Relaxed crystal structures

Pd3Ga (Pm-3m), relaxed in LDA:
{"group": "Pm-3m", "cell": {"a": 3.824}, "sites": [["Ga", "1a", 0, 0, 0], ["Pd", "3c", 0, 0.5, 0.5]]}

ZrPdGa (P-62m), relaxed in r2SCAN:
{"group": "P-62m", "cell": {"a": 7.175, "c": 3.519}, "sites": [["Zr", "3g", 0.6021, 0, 0.5], ["Ga", "3f", 0.2663, 0, 0], ["Pd", "2c", "1/3", "2/3", 0], ["Pd", "1b", 0, 0, 0.5]]}

YPd2Ga3 (P6/mmm), relaxed in LDA:
{"group": "P6/mmm", "cell": {"a": 5.22, "c": 4.184}, "sites": [["Y", "1a", 0, 0, 0], ["Pd", "2c", "1/3", "2/3", 0], ["Ga", "3g", 0.5, 0, 0.5]]}

PdPtGa (Pnma), relaxed in r2SCAN:
{"group": "Pnma", "cell": {"a": 5.609, "b": 4.051, "c": 7.813}, "sites": [["Pd", "4c", 0.0418, 0.25, 0.2027], ["Pt", "4c", 0.1625, 0.25, 0.5664], ["Ga", "4c", 0.2111, 0.25, 0.8894]]}

Pd2GaSb (P-6m2), relaxed in LDA:
{"group": "P-6m2", "cell": {"a": 3.908, "c": 5.395}, "sites": [["Pd", "2g", 0, 0, 0.2443], ["Ga", "1c", "1/3", "2/3", 0], ["Sb", "1f", "2/3", "1/3", 0.5]]}

Pd2GaSb (Pmn21), relaxed in r2SCAN:
{"group": "Pmn2_1", "cell": {"a": 3.364, "b": 6.266, "c": 7.109}, "sites": [["Pd", "2a", 0, 0.8666, -0.1189], ["Pd", "2a", 0, 0.4779, 0.505], ["Ga", "2a", 0, 0.303, 0.1677], ["Sb", "2a", 0, 0.8149, 0.2601]]}

Pd2GaSb (Pmn21), relaxed in LDA:
{"group": "Pmn2_1", "cell": {"a": 3.672, "b": 5.96, "c": 6.212}, "sites": [["Pd", "2a", 0, 0.7768, 0.19], ["Pd", "2a", 0, 0.2432, 0.3188], ["Ga", "2a", 0, 0.9412, 0.5975], ["Sb", "2a", 0, 0.4336, 0.9238]]}
